Relaxed structures: P-3m1 Ag2F(01-11) on Fm-3m Au(100)

4 cells of Ag2F(01-11) on 9 of Au(100), with [1-213] along [01-3]; the film is strained by +1.8% and +0.4% in the plane and −1.2% along its normal. The learned potential PET-MAD placed the film on the substrate, for up to three pairs of terminations. DFT then relaxed up to 6 Å on each side of the interface, with the rest of the substrate held and the rest of the film rigid, and the same atoms of each slab alone.

The interface (40 Ag, 54 Au and 20 F atoms), relaxed in r2SCAN+rVV10:
114
Lattice="2.9074 5.8147 0 -11.6294 2.9074 0 0 0 35.84" pbc="T T F"
Au -4.358 1.448 6.852
Au -1.451 1.448 6.852
Au -10.173 4.355 6.852
Au -7.266 4.355 6.852
Au -4.358 4.355 6.852
Au -1.451 4.355 6.852
Au 1.456 4.355 6.852
Au -7.266 7.262 6.852
Au -4.358 7.262 6.852
Au -8.721 2.9 8.889
Au -5.814 2.9 8.889
Au -2.906 2.9 8.889
Au 0.001 2.9 8.889
Au -8.721 5.807 8.889
Au -5.814 5.807 8.889
Au -2.906 5.807 8.889
Au 0.001 5.807 8.889
Au -8.721 8.715 8.889
Au -4.354 1.457 10.957
Au -1.447 1.457 10.957
Au -10.169 4.364 10.957
Au -7.262 4.364 10.957
Au -4.354 4.364 10.957
Au -1.447 4.364 10.957
Au 1.46 4.364 10.957
Au -7.262 7.271 10.957
Au -4.354 7.271 10.957
Au -11.624 2.911 13.011
Au -8.705 2.908 13.01
Au -5.802 2.904 13.016
Au -2.907 2.91 13.017
Au 0.002 2.923 13.013
Au -8.703 5.836 13.006
Au -5.795 5.823 13.012
Au -2.904 5.812 13.017
Au -0.005 5.811 13.014
Au -10.154 4.382 15.028
Au -7.244 4.376 15.049
Au -4.366 1.44 15.087
Au -1.464 1.451 15.055
Au -4.352 4.346 15.088
Au -1.464 4.347 15.1
Au 1.467 4.375 15.078
Au -7.235 7.295 15.085
Au -4.346 7.274 15.093
Au -11.516 2.939 17.11
Au -0.049 2.887 17.095
Au -8.653 2.957 17.137
Au -5.817 5.825 17.104
Au -2.903 5.802 17.114
Au 0.07 5.782 17.105
Au -8.743 5.864 17.079
Au -5.822 2.91 17.159
Au -2.96 2.865 17.172
Ag -7.473 4.535 19.247
Ag -4.525 4.005 19.358
Ag -10.331 5.292 19.44
Ag -3.696 1.316 19.462
Ag -1.554 3.262 19.5
Ag -0.846 0.54 19.616
Ag -6.627 1.898 19.578
Ag -9.618 2.596 19.648
F 0.238 4.867 19.681
F -2.63 5.562 19.681
F -5.626 6.243 19.686
F -8.557 6.95 19.679
Ag 0.058 3.919 21.809
Ag -2.854 4.646 21.817
Ag -5.78 5.332 21.802
Ag -8.675 6.055 21.798
Ag -1.989 1.956 21.933
Ag -4.877 2.676 21.871
Ag -7.798 3.393 21.873
Ag -10.719 4.128 21.945
F 1.933 5.5 21.939
F -0.973 6.268 21.903
F -3.895 6.955 21.895
F -6.801 7.665 21.928
Ag 1.769 4.619 24.117
Ag -1.138 5.346 24.117
Ag -4.045 6.073 24.117
Ag -6.953 6.8 24.117
F -2.161 1.101 24.189
F -5.068 1.828 24.189
F -7.976 2.554 24.189
F -10.883 3.281 24.189
Ag -0.269 2.668 24.261
Ag -3.177 3.395 24.261
Ag -6.084 4.122 24.261
Ag -8.991 4.849 24.261
Ag 0.572 6.075 26.433
Ag -2.336 6.802 26.433
Ag -5.243 7.529 26.433
Ag -8.15 8.256 26.433
F -0.449 1.847 26.479
F -3.356 2.574 26.479
F -6.264 3.301 26.479
F -9.171 4.028 26.479
Ag 1.453 3.355 26.584
Ag -1.454 4.081 26.584
Ag -4.362 4.808 26.584
Ag -7.269 5.535 26.584
Ag -0.63 0.91 28.763
Ag -3.538 1.637 28.763
Ag -6.445 2.364 28.763
Ag -9.352 3.09 28.763
Ag 0.246 4.722 28.86
Ag -2.661 5.449 28.86
Ag -5.568 6.176 28.86
Ag -8.476 6.903 28.86
F -1.655 3.175 28.976
F -4.563 3.902 28.976
F -7.47 4.629 28.976
F -10.378 5.356 28.976

The strained slab of P-3m1 Ag2F(01-11) alone (40 Ag and 20 F atoms), relaxed in r2SCAN+rVV10:
60
Lattice="2.9074 5.8147 0 -11.6294 2.9074 0 0 0 23.04" pbc="T T F"
Ag 1.253 2.591 6.85
Ag -4.559 4.045 6.85
Ag -7.468 4.769 6.849
F 0.256 4.888 6.781
F -2.652 5.615 6.781
F -5.561 6.336 6.783
F -8.468 7.061 6.783
Ag -1.651 3.321 6.85
Ag -0.769 0.602 6.963
Ag -3.676 1.33 6.964
Ag -6.585 2.054 6.964
Ag -9.494 2.779 6.963
Ag 0.056 3.967 9.124
Ag -2.853 4.694 9.123
Ag -5.761 5.42 9.124
Ag -8.668 6.147 9.124
F 1.949 5.494 9.243
F -0.958 6.22 9.243
F -3.866 6.947 9.243
F -6.773 7.674 9.242
Ag -1.966 1.987 9.265
Ag -4.874 2.713 9.265
Ag -7.781 3.439 9.265
Ag -10.688 4.167 9.265
F -2.15 1.122 11.525
F -5.058 1.849 11.525
F -7.965 2.575 11.525
F -10.872 3.302 11.525
Ag 1.78 4.64 11.453
Ag -1.127 5.367 11.453
Ag -4.035 6.094 11.453
Ag -6.942 6.82 11.453
Ag -0.259 2.689 11.597
Ag -3.166 3.416 11.597
Ag -6.074 4.143 11.597
Ag -8.981 4.87 11.597
F -0.438 1.868 13.815
F -3.346 2.595 13.815
F -6.253 3.322 13.815
F -9.161 4.049 13.815
Ag 0.582 6.096 13.77
Ag -2.325 6.823 13.77
Ag -5.232 7.55 13.77
Ag -8.14 8.277 13.77
Ag 1.464 3.376 13.921
Ag -1.444 4.102 13.921
Ag -4.351 4.829 13.921
Ag -7.258 5.556 13.921
Ag -0.62 0.931 16.099
Ag -3.527 1.657 16.099
Ag -6.434 2.384 16.099
Ag -9.342 3.111 16.099
Ag 0.257 4.743 16.196
Ag -2.651 5.47 16.196
Ag -5.558 6.197 16.196
Ag -8.465 6.924 16.196
F -1.645 3.196 16.312
F -4.552 3.923 16.312
F -7.46 4.65 16.312
F -10.367 5.377 16.312
